Relaxed point defects in In6MoO12 (R-3)

Each is one defect in a periodic cell, named by the atoms that it adds and removes. Nearby atoms may have rearranged, and its site needn't be the most stable one. Unless it was free, the lattice is the bulk crystal's, which may come from another functional.

Ca in place of one In atom (CaIn23Mo4O48, charge -1), loosely relaxed in r2SCAN:
76
Lattice="-4.7544 -8.2349 0 4.7544 -8.2349 0 0 -5.49 11.9321" pbc="T T T"
Mo -0.002 -0.007 0.005
In 0.882 -13.031 0.193
In -2.212 -10.707 0.197
In 1.344 -9.207 0.201
O -1.129 -12.639 0.527
O 1.993 -11.138 0.558
O -0.85 -9.183 0.55
O 0.938 -15.159 1.036
O -4.069 -9.691 1.056
O 3.161 -8.103 1.056
O -0.934 -6.807 1.933
O 1.577 -5.626 1.874
O -0.647 -3.995 1.92
O 0.87 -12.791 2.417
O -1.97 -10.833 2.413
O 1.147 -9.329 2.441
In -1.353 -12.784 2.733
In 2.241 -11.282 2.795
In -0.854 -8.949 2.806
Mo 0.013 -5.503 2.981
In 1.345 -14.71 3.178
In -3.881 -10.326 3.176
In 2.57 -7.968 3.205
O -0.843 -14.665 3.448
O 3.637 -9.881 3.522
O -2.774 -8.435 3.482
O 0.68 -6.897 4.047
O -1.579 -5.27 4.015
O 0.973 -4.173 4.023
O -0.895 -12.118 4.788
O 1.603 -11.099 4.895
O -0.618 -9.382 4.957
O 1.254 -14.875 5.358
O -3.905 -10.038 5.423
O 2.733 -8.096 5.4
Ca -0.849 -14.32 5.797
In 3.382 -10 5.768
In -2.518 -8.517 5.759
Mo -0.003 -11.006 5.952
In 2.563 -13.48 6.155
In -3.467 -11.949 6.17
In 0.858 -7.597 6.176
O 3.857 -11.911 6.518
O -2.923 -13.877 6.569
O -1.117 -7.123 6.571
O 0.648 -12.478 6.991
O -1.593 -10.873 7.013
O 0.953 -9.695 7.045
O -0.918 -17.789 7.899
O 1.607 -16.674 7.9
O -0.669 -15.011 8.01
O 2.754 -13.56 8.406
O -3.656 -12.04 8.418
O 0.853 -7.312 8.45
In -2.602 -13.96 8.733
In 3.856 -11.665 8.755
In -1.372 -7.274 8.774
Mo -0.014 -16.473 8.948
In 0.838 -13.076 9.14
In -2.24 -10.669 9.139
In 1.334 -9.215 9.15
O -1.152 -12.607 9.481
O 1.953 -11.161 9.493
O -0.857 -9.184 9.51
O 0.694 -17.938 10.042
O 0.998 -15.174 10.016
O -1.565 -16.4 10.055
O -3.145 -13.875 10.867
O 4.058 -12.296 10.861
O -0.901 -6.821 10.877
O 0.84 -12.791 11.381
O -1.963 -10.82 11.399
O 1.137 -9.344 11.382
In -1.361 -12.767 11.732
In 2.207 -11.266 11.716
In -0.859 -8.928 11.748

Ca in place of one In atom (CaIn23Mo4O48, charge +1), loosely relaxed in r2SCAN:
76
Lattice="-4.7544 -8.2349 0 4.7544 -8.2349 0 0 -5.49 11.9321" pbc="T T T"
Mo 4.666 -8.259 0.007
In 0.89 -13.045 0.218
In -2.258 -10.579 0.163
In 1.29 -9.173 0.207
O -1.143 -12.573 0.499
O 2.007 -11.105 0.472
O -0.861 -9.153 0.573
O 0.993 -15.127 0.945
O -4.157 -9.626 1.134
O 3.133 -8.018 1.066
O 1.54 -5.559 1.921
O -0.75 -4.093 1.886
O -1.069 -6.808 1.986
O 0.897 -12.745 2.374
O -2.031 -10.779 2.435
O 1.139 -9.292 2.414
In -1.277 -12.725 2.672
In 2.235 -11.203 2.698
In -0.876 -8.884 2.847
In 1.461 -14.719 2.974
Mo 0.001 -5.465 3.004
In -3.88 -10.222 3.247
In 2.594 -7.943 3.205
O -0.727 -14.649 3.409
O 3.623 -9.868 3.524
O -2.801 -8.353 3.72
O 0.688 -6.902 4.002
O -1.75 -5.444 4.123
O 0.725 -4.169 4.104
O -0.941 -12.089 4.732
O 1.6 -11.113 4.8
O -0.537 -9.371 4.936
O 2.711 -8.073 5.377
O -3.949 -10.079 5.46
Ca -0.962 -14.237 5.662
In 3.381 -9.973 5.78
Mo 0.091 -11.017 5.852
In -2.429 -8.759 5.938
In 0.823 -7.598 6.133
In 2.57 -13.542 6.21
In -3.499 -11.964 6.248
O 0.974 -15.179 6.306
O -1.168 -7.177 6.535
O -2.92 -13.889 6.647
O 3.808 -11.895 6.561
O 0.675 -12.46 6.922
O -1.618 -10.827 6.903
O 0.993 -9.723 6.994
O 0.115 -15.093 7.504
O -0.926 -17.733 7.899
O 1.784 -16.977 8.119
O 2.769 -13.6 8.434
O 0.777 -7.325 8.378
O -3.652 -11.987 8.488
In -2.734 -13.987 8.835
In 3.839 -11.69 8.76
In -1.348 -7.325 8.764
Mo 0.091 -16.592 9.021
In -2.061 -10.725 9.023
In 0.861 -13.071 9.124
In 1.412 -9.184 9.079
O -1.149 -12.725 9.408
O 1.957 -11.145 9.486
O -0.736 -9.225 9.523
O -1.604 -16.001 9.718
O 0.924 -15.17 9.99
O 0.449 -17.915 10.144
O -3.143 -13.961 10.933
O 4.052 -12.29 10.869
O -0.908 -6.81 10.864
O -2.003 -10.809 11.269
O 0.812 -12.749 11.381
O 1.199 -9.25 11.351
In -1.423 -12.746 11.745
In 2.193 -11.223 11.714
In -0.845 -8.971 11.704

Ca in place of one In atom (CaIn23Mo4O48, charge +3), loosely relaxed in r2SCAN:
76
Lattice="-4.7544 -8.2349 0 4.7544 -8.2349 0 0 -5.49 11.9321" pbc="T T T"
In 0.911 -13.029 0.105
Mo 4.651 -8.258 0.056
In -2.247 -10.622 0.182
In 1.283 -9.244 0.308
O -1.109 -12.642 0.438
O 2.054 -11.156 0.572
O -0.853 -9.161 0.709
O 0.967 -15.154 0.914
O -4.151 -9.667 1.106
O 3.13 -8.147 1.104
O -1.15 -6.623 1.944
O 1.554 -5.626 1.961
O -0.414 -3.835 2.081
O 0.94 -12.862 2.359
O -2.059 -10.963 2.43
O 1.145 -9.405 2.518
In -1.264 -12.885 2.556
In 2.282 -11.347 2.795
In -0.873 -9.236 2.903
Mo -0.085 -5.592 2.924
In 1.308 -14.822 3.026
In -3.978 -10.338 3.141
In 2.518 -7.992 3.239
O -0.823 -14.754 3.406
O -2.753 -8.503 3.432
O 3.53 -9.936 3.714
O 0.609 -6.918 4.032
O -1.367 -5.008 4.11
O 1.109 -4.224 4.375
O -1.209 -12.279 4.741
O 1.136 -11.337 4.757
O -2.442 -12.953 5.124
O -0.627 -9.366 5.082
O 1.36 -14.751 5.188
O -3.971 -9.867 5.43
O 2.621 -7.992 5.454
In -2.523 -8.413 5.664
Ca -0.708 -14.447 5.765
In 3.408 -9.836 5.896
In 0.674 -7.798 6.032
In 2.609 -13.431 6.184
Mo 0.064 -11.031 6.15
In -3.595 -11.591 6.468
O 3.77 -11.778 6.609
O -1.141 -7.061 6.575
O 0.529 -12.583 7.006
O -1.629 -10.875 7.018
O 1.099 -9.87 7.053
O 1.541 -16.565 7.822
O -1.002 -17.75 7.999
O -0.701 -15.021 7.953
O 0.97 -7.313 8.176
O 2.729 -13.556 8.42
O -3.589 -12.314 8.41
In -1.244 -7.232 8.74
Mo 0.08 -16.411 8.922
In 3.916 -11.608 8.881
In -2.476 -14.201 9.031
In -2.132 -10.777 9.229
In 1.448 -9.16 9.193
In 0.901 -13.05 9.261
O -0.797 -9.171 9.405
O -1.106 -12.675 9.531
O 1.938 -11.154 9.523
O 0.685 -18.117 9.894
O -1.615 -16.251 10.031
O 0.945 -15.281 10.12
O -0.819 -6.826 10.818
O 4.029 -12.348 10.875
O -3.068 -14.013 11.008
O -1.873 -10.797 11.407
O 1.147 -9.313 11.396
O 0.836 -12.823 11.466
In 2.148 -11.231 11.721
In -0.817 -8.903 11.749
In -1.416 -12.801 11.778

Ca in place of one In atom (CaIn23Mo4O48, atomic moments summing to 0.9 μB), loosely relaxed in r2SCAN:
76
Lattice="-4.7544 -8.2349 0 4.7544 -8.2349 0 0 -5.49 11.9321" pbc="T T T"
Mo 4.712 -8.257 0.026
In 0.876 -13.035 0.166
In -2.242 -10.655 0.192
In 1.306 -9.213 0.201
O -1.131 -12.626 0.512
O 1.984 -11.134 0.542
O -0.843 -9.17 0.579
O 0.994 -15.16 0.991
O -4.088 -9.68 1.094
O 3.172 -8.11 1.074
O -0.915 -6.767 1.921
O 1.59 -5.645 1.891
O -0.636 -3.951 1.959
O 0.878 -12.793 2.403
O -1.977 -10.819 2.411
O 1.145 -9.31 2.444
In -1.37 -12.775 2.71
In 2.227 -11.258 2.785
In -0.86 -8.974 2.824
Mo -0.011 -5.518 2.992
In 1.327 -14.713 3.155
In -3.905 -10.335 3.18
In 2.543 -7.925 3.208
O -0.839 -14.651 3.443
O -2.765 -8.419 3.49
O 3.608 -9.843 3.55
O -1.552 -5.276 4.044
O 1.012 -4.164 4.027
O 0.672 -6.889 4.073
O -0.886 -12.114 4.773
O 1.595 -11.114 4.886
O -0.611 -9.368 4.982
O 1.249 -14.847 5.355
O -3.926 -10.017 5.423
O 2.726 -8.042 5.417
Ca -0.836 -14.293 5.784
In 3.335 -9.985 5.774
In -2.533 -8.505 5.759
Mo -0.014 -11.025 5.948
In -3.497 -11.936 6.131
In 2.563 -13.461 6.18
In 0.811 -7.645 6.177
O 3.851 -11.885 6.537
O -2.938 -13.883 6.582
O -1.143 -7.116 6.59
O 0.634 -12.474 7.005
O -1.587 -10.868 7.004
O 1.018 -9.708 7.027
O -0.919 -17.76 7.872
O 1.608 -16.695 7.912
O -0.692 -15.015 7.983
O 2.769 -13.536 8.421
O -3.627 -12.101 8.367
O 0.855 -7.328 8.434
In -2.602 -14 8.795
In 3.896 -11.621 8.785
In -1.404 -7.27 8.794
Mo -0.037 -16.449 8.905
In -2.23 -10.677 9.13
In 1.307 -9.227 9.145
In 0.866 -13.046 9.165
O -1.143 -12.62 9.477
O 1.981 -11.142 9.51
O -0.859 -9.185 9.502
O 0.638 -18.108 9.964
O 1.043 -15.219 10.001
O -1.496 -16.408 10.077
O -3.089 -13.967 10.898
O 4.065 -12.346 10.858
O -0.859 -6.839 10.877
O 0.842 -12.792 11.381
O -1.948 -10.808 11.391
O 1.139 -9.319 11.373
In -1.402 -12.774 11.737
In 2.186 -11.24 11.729
In -0.857 -8.939 11.761

Ca in place of one In atom (CaIn23Mo4O48, charge +2, atomic moments summing to 0.9 μB), loosely relaxed in r2SCAN:
76
Lattice="-4.7544 -8.2349 0 4.7544 -8.2349 0 0 -5.49 11.9321" pbc="T T T"
Mo 4.651 -8.263 0.02
In -2.275 -10.565 0.2
In 1.293 -9.175 0.192
In 0.906 -13.065 0.261
O -1.143 -12.578 0.525
O 1.993 -11.103 0.451
O -0.845 -9.156 0.552
O 0.995 -15.145 0.956
O -4.161 -9.646 1.132
O 3.143 -8.014 1.087
O 1.535 -5.571 1.91
O -0.75 -4.077 1.888
O -1.082 -6.798 1.993
O 0.915 -12.737 2.392
O -2.014 -10.751 2.44
O 1.153 -9.285 2.409
In -1.256 -12.699 2.673
In 2.251 -11.19 2.689
In -0.854 -8.862 2.853
In 1.485 -14.721 2.984
Mo 0.028 -5.448 2.986
In -3.87 -10.204 3.246
In 2.588 -7.926 3.221
O -0.73 -14.626 3.423
O 3.631 -9.847 3.534
O -2.779 -8.353 3.751
O 0.666 -6.892 4.008
O -1.762 -5.416 4.127
O 0.739 -4.171 4.104
O -0.95 -12.023 4.727
O 1.636 -11.117 4.811
O -0.458 -9.343 4.95
O 2.695 -8.044 5.398
O -3.933 -10.076 5.457
Ca -1.007 -14.135 5.622
In 3.408 -9.938 5.765
Mo 0.145 -11.016 5.852
In -2.356 -8.855 5.952
In 0.785 -7.58 6.124
In 2.622 -13.475 6.178
O 0.848 -15.329 6.317
In -3.493 -11.95 6.264
O -1.257 -7.171 6.532
O -2.94 -13.888 6.648
O 3.832 -11.843 6.582
O 0.668 -12.579 6.849
O -1.587 -10.821 6.907
O 1.001 -9.774 7.024
O 0.021 -15.217 7.371
O -0.88 -17.71 7.872
O 1.754 -17.011 8.16
O 2.761 -13.579 8.399
O 0.729 -7.323 8.351
O -3.632 -11.982 8.502
In -2.742 -14.003 8.843
In 3.862 -11.707 8.781
In -1.397 -7.315 8.787
In -2.025 -10.748 9.032
Mo 0.078 -16.683 9.085
In 0.883 -13.007 9.138
In 1.383 -9.158 9.1
O -1.132 -12.739 9.389
O 1.983 -11.112 9.479
O -0.745 -9.215 9.531
O -1.602 -15.977 9.659
O 0.929 -15.165 9.863
O 0.341 -17.993 10.211
O -3.148 -13.974 10.938
O 4.043 -12.311 10.871
O -0.941 -6.808 10.875
O -2.001 -10.816 11.269
O 0.836 -12.755 11.366
O 1.207 -9.241 11.351
In -1.432 -12.755 11.748
In 2.206 -11.212 11.709
In -0.845 -8.97 11.705

Pd in place of one In atom (In23Mo4O48Pd, charge -1), loosely relaxed in r2SCAN:
76
Lattice="-4.7544 -8.2349 0 4.7544 -8.2349 0 0 -5.49 11.9321" pbc="T T T"
Mo -4.738 -8.223 0.021
In 0.851 -13.055 0.198
In -2.188 -10.697 0.167
In 1.387 -9.199 0.188
O -1.134 -12.605 0.539
O 1.953 -11.167 0.546
O -0.833 -9.178 0.529
O -4.057 -9.687 1.037
O 0.894 -15.152 1.118
O 3.174 -8.056 1.11
O -0.867 -6.817 1.881
O 1.631 -5.641 1.916
O -0.696 -4.046 1.892
O -1.967 -10.794 2.4
O 1.15 -9.326 2.418
O 0.8 -12.784 2.455
In -1.409 -12.752 2.826
In 2.197 -11.271 2.78
In -0.847 -8.935 2.812
Mo -0.025 -5.512 2.97
In -3.863 -10.301 3.167
In 2.551 -7.953 3.225
In 1.27 -14.686 3.254
O 3.652 -9.912 3.476
O -2.769 -8.389 3.507
O -0.909 -14.596 3.75
O 0.647 -6.868 4.042
O -1.635 -5.347 4.018
O 0.941 -4.162 3.986
O -1.029 -11.971 4.839
O 1.601 -11.166 4.902
O -0.559 -9.306 4.956
O 2.559 -8.313 5.323
O -3.857 -10.077 5.404
O 1.137 -14.899 5.45
In 3.465 -10.069 5.726
In -2.482 -8.555 5.77
Pd -0.791 -14.572 5.877
Mo 0.024 -10.996 5.976
In -3.294 -12.029 6.104
In 0.803 -7.64 6.139
In 2.524 -13.451 6.165
O -2.704 -14.02 6.462
O 3.947 -11.967 6.49
O -1.159 -7.081 6.555
O 0.713 -12.385 7.038
O -1.624 -10.818 7.034
O 0.843 -9.67 7.106
O -0.616 -14.992 7.842
O -0.911 -17.783 7.861
O 1.614 -16.628 7.89
O 2.777 -13.534 8.425
O -3.6 -12.137 8.366
O 0.816 -7.274 8.425
In -2.508 -14.042 8.708
In 3.92 -11.66 8.739
In -1.358 -7.244 8.781
Mo 0.02 -16.474 8.901
In -2.22 -10.715 9.122
In 0.885 -13.023 9.153
In 1.331 -9.19 9.154
O -1.122 -12.641 9.491
O 2.014 -11.122 9.506
O -0.888 -9.165 9.531
O 0.641 -17.954 9.988
O -1.621 -16.253 9.954
O 0.947 -15.156 9.997
O -3.176 -13.834 10.871
O 4.097 -12.252 10.882
O -0.994 -6.784 10.929
O 0.873 -12.778 11.376
O -2.008 -10.844 11.373
O 1.129 -9.325 11.38
In -1.326 -12.771 11.713
In 2.225 -11.25 11.741
In -0.884 -8.928 11.738

Pd in place of one In atom (In23Mo4O48Pd, charge +1), loosely relaxed in r2SCAN:
76
Lattice="-4.7544 -8.2349 0 4.7544 -8.2349 0 0 -5.49 11.9321" pbc="T T T"
Mo 4.727 -8.212 0.02
In -2.235 -10.66 0.143
In 1.392 -9.174 0.204
In 0.907 -13.04 0.313
O -1.125 -12.619 0.503
O -0.823 -9.185 0.518
O 1.994 -11.119 0.591
O 0.58 -1.532 1.026
O 0.909 -15.151 1.119
O 3.216 -8.021 1.167
O -0.84 -6.823 1.905
O 1.624 -5.657 1.924
O -0.705 -4.031 1.978
O -2.028 -10.782 2.369
O 0.826 -12.756 2.49
O 1.153 -9.264 2.466
In -1.418 -12.738 2.715
In -0.887 -8.936 2.734
In 2.188 -11.193 2.811
Mo -0.029 -5.51 2.995
In 1.263 -14.704 3.241
In -3.929 -10.29 3.189
In 2.563 -7.838 3.245
O -2.775 -8.412 3.527
O 3.581 -9.813 3.639
O -0.886 -14.469 3.816
O -1.624 -5.481 4.044
O 0.89 -4.15 4.021
O 0.751 -6.865 4.11
O -1.106 -11.862 4.717
O -0.527 -9.318 4.909
O 1.613 -11.254 4.952
O 1.081 -14.996 5.445
O -3.853 -10.084 5.466
O 2.956 -7.92 5.527
Mo -0.079 -10.92 5.804
In -2.526 -8.538 5.789
In 3.359 -9.991 5.856
Pd -0.748 -14.504 5.996
In 2.468 -13.455 6.117
In -3.449 -12.017 6.13
In 0.888 -7.54 6.181
O -2.614 -13.883 6.528
O 3.882 -11.958 6.507
O -1.148 -7.116 6.514
O 0.402 -12.811 6.715
O 1.2 -9.632 6.912
O -1.353 -10.75 7.12
O -0.824 -17.802 7.914
O 1.619 -16.651 7.931
O -0.623 -14.886 7.924
O 2.693 -13.569 8.351
O -3.591 -12.047 8.368
O 0.807 -7.246 8.396
In 3.866 -11.749 8.719
In -2.513 -14.04 8.794
In -1.365 -7.247 8.753
Mo 0.072 -16.595 9.044
In 0.779 -13.111 9.026
In 1.324 -9.214 9.066
In -2.168 -10.714 9.185
O 1.944 -11.176 9.406
O -1.151 -12.602 9.532
O -0.861 -9.147 9.523
O -1.631 -16.264 9.907
O 0.891 -15.184 9.999
O 0.671 -17.931 10.119
O 4.08 -12.291 10.846
O 3.712 -14.978 10.905
O -3.154 -13.88 10.936
O 0.891 -12.802 11.339
O 1.147 -9.331 11.332
O -1.969 -10.798 11.424
In -1.303 -12.747 11.733
In 2.192 -11.236 11.684
In -0.835 -8.865 11.775

Pd in place of one In atom (In23Mo4O48Pd, charge +3), loosely relaxed in r2SCAN:
76
Lattice="-4.7544 -8.2349 0 4.7544 -8.2349 0 0 -5.49 11.9321" pbc="T T T"
In 1.317 -9.248 0.121
In -2.242 -10.716 0.203
In 0.889 -13.113 0.324
O 1.998 -11.173 0.538
O -0.906 -9.184 0.513
O -1.133 -12.604 0.564
O 3.117 -7.989 0.966
O 0.969 -15.183 1.078
O -4.207 -9.675 1.094
O -0.828 -6.755 1.895
O 1.664 -5.732 1.986
O -0.697 -3.937 2.037
O 1.097 -9.349 2.309
O -2.084 -10.756 2.435
O 0.833 -12.769 2.497
In -0.879 -8.887 2.749
In -1.43 -12.683 2.794
In 2.131 -11.139 2.845
In 2.401 -7.795 2.931
Mo -0.056 -5.414 2.968
In 1.317 -14.694 3.146
In -3.986 -10.194 3.205
O -2.741 -8.357 3.613
O -0.952 -14.622 3.673
O 3.501 -9.592 3.71
O 1.016 -4.237 4.026
O 0.738 -7.148 4.07
O -1.472 -5.513 4.105
O -0.508 -9.767 4.711
O -0.847 -12.35 4.94
O 1.777 -11.384 4.955
O 1.021 -14.665 5.322
O -3.94 -10.066 5.416
Pd -0.885 -14.242 5.605
In -2.795 -8.402 5.802
In 3.33 -10.068 5.864
Mo 0.007 -10.94 5.97
In 2.47 -13.336 6.138
In -3.428 -11.961 6.138
In 0.766 -7.462 6.113
O -2.732 -13.905 6.347
O -1.174 -15.976 6.38
O -1.277 -7.163 6.461
O 3.969 -11.98 6.562
O 1.242 -9.519 6.76
O -1.472 -10.68 7.033
O 0.69 -12.32 7.098
O -0.871 -15.277 7.595
O 1.531 -16.642 7.918
O -0.845 -17.909 7.98
O 0.777 -7.281 8.304
O 2.751 -13.59 8.387
O -3.534 -12.1 8.355
In -2.579 -14.078 8.747
In -1.398 -7.299 8.694
In 3.921 -11.795 8.765
Mo 0.052 -16.698 9.104
In 1.354 -9.201 9.084
In 0.908 -12.979 9.174
In -2.096 -10.809 9.163
O -1.135 -12.754 9.452
O 2.013 -11.122 9.493
O -0.835 -9.197 9.451
O -1.655 -16.256 9.887
O 0.772 -15.141 9.881
O 0.716 -17.962 10.152
O -3.21 -13.915 10.85
O -1.006 -6.787 10.842
O 4.144 -12.226 10.868
O 0.856 -12.803 11.354
O -1.955 -10.844 11.372
O 1.122 -9.328 11.382
In -1.344 -12.783 11.715
In -0.873 -8.929 11.714
In 2.241 -11.287 11.755
Mo -0.02 -5.534 11.874

Pd in place of one In atom (In23Mo4O48Pd, atomic moments summing to 0.9 μB), loosely relaxed in r2SCAN:
76
Lattice="-4.7544 -8.2349 0 4.7544 -8.2349 0 0 -5.49 11.9321" pbc="T T T"
Mo 0.005 -16.456 0.017
In -2.203 -10.676 0.152
In 1.387 -9.182 0.201
In 0.873 -13.049 0.264
O -1.128 -12.599 0.528
O -0.835 -9.171 0.537
O 1.967 -11.144 0.576
O -4.11 -9.714 1.028
O 0.894 -15.158 1.125
O 3.176 -8.039 1.113
O -0.845 -6.807 1.896
O 1.634 -5.658 1.916
O -0.687 -4.02 1.957
O -1.995 -10.778 2.385
O 1.142 -9.294 2.441
O 0.811 -12.774 2.475
In -1.437 -12.738 2.789
In 2.184 -11.224 2.811
In -0.869 -8.948 2.809
Mo -0.03 -5.516 2.987
In -3.896 -10.305 3.171
In 2.542 -7.898 3.206
In 1.256 -14.684 3.256
O 3.629 -9.838 3.52
O -2.781 -8.384 3.52
O -0.917 -14.555 3.773
O 0.984 -4.155 3.998
O 0.707 -6.856 4.074
O -1.61 -5.415 4.052
O -0.913 -11.934 4.757
O 1.674 -11.162 4.931
O -0.539 -9.296 4.962
O -3.868 -10.066 5.426
O 2.742 -8.122 5.423
O 1.086 -14.903 5.46
In 3.428 -10.046 5.759
In -2.495 -8.542 5.765
Pd -0.843 -14.592 5.885
Mo 0.005 -10.991 5.971
In -3.376 -12.011 6.128
In 0.801 -7.621 6.142
In 2.502 -13.437 6.161
O -2.702 -13.972 6.474
O 3.932 -11.963 6.518
O -1.175 -7.074 6.539
O 0.677 -12.402 7.018
O -1.578 -10.812 7.032
O 0.976 -9.645 7.036
O -0.869 -17.767 7.871
O 1.6 -16.606 7.893
O -0.617 -14.9 7.857
O 2.738 -13.555 8.413
O -3.601 -12.106 8.379
O 0.806 -7.265 8.406
In -2.493 -14.058 8.736
In 3.89 -11.715 8.739
In -1.35 -7.245 8.769
Mo 0.051 -16.532 8.967
In 0.842 -13.056 9.13
In 1.325 -9.196 9.131
In -2.192 -10.733 9.152
O -1.141 -12.616 9.518
O 2.002 -11.132 9.486
O -0.888 -9.165 9.523
O -1.64 -16.252 9.921
O 0.662 -17.915 10.045
O 0.883 -15.165 10.008
O 3.731 -15.003 10.917
O -3.171 -13.856 10.89
O 4.103 -12.256 10.87
O 0.877 -12.781 11.363
O -1.999 -10.821 11.405
O 1.129 -9.321 11.37
In -1.317 -12.758 11.727
In 2.218 -11.243 11.726
In -0.868 -8.895 11.765

Pd in place of one In atom (In23Mo4O48Pd, charge +2, atomic moments summing to 0.9 μB), loosely relaxed in r2SCAN:
76
Lattice="-4.7544 -8.2349 0 4.7544 -8.2349 0 0 -5.49 11.9321" pbc="T T T"
Mo 0.001 -16.468 0.016
In -2.194 -10.695 0.188
In 1.4 -9.222 0.165
In 0.87 -13.096 0.3
O 1.972 -11.191 0.539
O -0.844 -9.177 0.529
O -1.127 -12.601 0.566
O -4.114 -9.723 1.038
O 0.909 -15.183 1.132
O 3.165 -8.034 1.086
O -0.884 -6.765 1.869
O -0.688 -4.035 1.942
O 1.629 -5.698 1.973
O -1.999 -10.792 2.439
O 1.144 -9.373 2.373
O 0.811 -12.788 2.51
In 2.156 -11.223 2.81
In -0.826 -8.882 2.784
In -1.424 -12.718 2.868
Mo -0.044 -5.465 2.941
In 2.474 -7.915 3.145
In 1.295 -14.691 3.234
In -3.894 -10.259 3.164
O 3.605 -9.839 3.542
O -2.729 -8.369 3.557
O -0.949 -14.621 3.688
O 0.603 -7.158 4.001
O 0.999 -4.247 4.026
O -1.55 -5.431 4.083
O -0.68 -9.791 4.793
O 1.677 -11.215 4.952
O -0.867 -12.513 5.109
O 1.014 -14.806 5.41
O -3.877 -10.071 5.39
O 2.892 -8.019 5.505
Pd -0.942 -14.455 5.731
In 3.453 -10.034 5.751
In -2.58 -8.525 5.754
In -3.361 -11.965 6.144
Mo 0.059 -10.938 6.053
In 0.827 -7.493 6.099
In 2.498 -13.407 6.153
O -2.77 -13.941 6.403
O 3.946 -11.935 6.542
O -1.207 -7.161 6.478
O -1.571 -10.781 7.036
O 0.937 -9.555 6.958
O 0.776 -12.288 7.131
O -0.69 -14.747 7.627
O -0.943 -17.688 7.861
O 1.541 -16.597 7.872
O 0.8 -7.263 8.347
O 2.776 -13.58 8.389
O -3.566 -12.105 8.381
In -1.334 -7.264 8.741
In -2.52 -14.074 8.77
In 3.918 -11.748 8.752
Mo 0.077 -16.603 9.014
In 1.383 -9.16 9.13
In 0.918 -12.999 9.18
In -2.115 -10.792 9.155
O -1.107 -12.68 9.509
O 2.046 -11.099 9.488
O -0.856 -9.18 9.482
O -1.644 -16.135 9.848
O 0.826 -15.133 9.915
O 0.633 -17.936 10.055
O 3.697 -15.007 10.904
O -3.208 -13.858 10.877
O 4.12 -12.229 10.886
O 0.903 -12.794 11.372
O -2.009 -10.84 11.37
O 1.148 -9.316 11.368
In -1.313 -12.774 11.716
In -0.866 -8.901 11.712
In 2.247 -11.258 11.756

Li in place of one In atom (In23LiMo4O48, charge -2), loosely relaxed in r2SCAN:
76
Lattice="-4.7544 -8.2349 0 4.7544 -8.2349 0 0 -5.49 11.9321" pbc="T T T"
Mo 0.014 -16.454 0.022
In 0.867 -13.017 0.193
In -2.199 -10.701 0.184
In 1.382 -9.198 0.202
O -0.84 -9.175 0.532
O -1.143 -12.622 0.553
O 1.965 -11.148 0.562
O -4.076 -9.718 1.033
O 0.904 -15.173 1.074
O 3.164 -8.105 1.084
O 1.545 -5.612 1.847
O -0.899 -6.821 1.886
O -0.706 -4.017 1.922
O 0.834 -12.789 2.431
O -1.96 -10.785 2.408
O 1.137 -9.325 2.447
In -1.448 -12.766 2.797
In 2.2 -11.276 2.823
In -0.862 -8.934 2.84
Mo -0.043 -5.529 2.943
In -3.872 -10.308 3.184
In 2.566 -7.971 3.238
In 1.202 -14.674 3.301
O -0.922 -14.622 3.51
O 3.646 -9.892 3.504
O -2.798 -8.379 3.493
O 0.674 -6.889 4.022
O -1.584 -5.329 4.026
O 1.025 -4.161 3.959
O -0.881 -11.994 4.773
O 1.662 -11.163 4.935
O -0.6 -9.31 4.976
O 1.096 -14.835 5.446
O -3.859 -10.061 5.433
O 2.744 -8.135 5.382
Li -0.938 -14.724 5.757
In 3.393 -10.036 5.766
In -2.547 -8.452 5.768
Mo -0.029 -11.001 5.997
In -3.42 -12.034 6.101
In 0.869 -7.568 6.141
In 2.476 -13.432 6.161
O -2.73 -13.927 6.483
O 3.902 -11.952 6.516
O -1.129 -7.064 6.566
O -1.575 -10.851 7.044
O 0.956 -9.629 7.034
O 0.687 -12.367 7.07
O -0.9 -17.802 7.889
O -0.633 -15.083 7.872
O 1.653 -16.699 7.951
O 2.759 -13.542 8.44
O -3.608 -12.088 8.367
O 0.861 -7.274 8.445
In -2.539 -13.963 8.632
In 3.928 -11.628 8.775
In -1.328 -7.251 8.771
Mo -0.028 -16.421 8.892
In 1.339 -9.197 9.133
In 0.883 -13.014 9.165
In -2.282 -10.64 9.152
O -1.132 -12.644 9.476
O 2.002 -11.124 9.508
O -0.842 -9.189 9.512
O 0.633 -18.062 10.02
O -1.588 -16.361 10.016
O 0.921 -15.192 10.025
O -3.18 -13.858 10.848
O 4.039 -12.309 10.874
O -0.984 -6.823 10.902
O 0.863 -12.787 11.37
O -1.961 -10.83 11.41
O 1.133 -9.33 11.38
In -1.351 -12.783 11.694
In 2.211 -11.243 11.72
In -0.864 -8.898 11.749
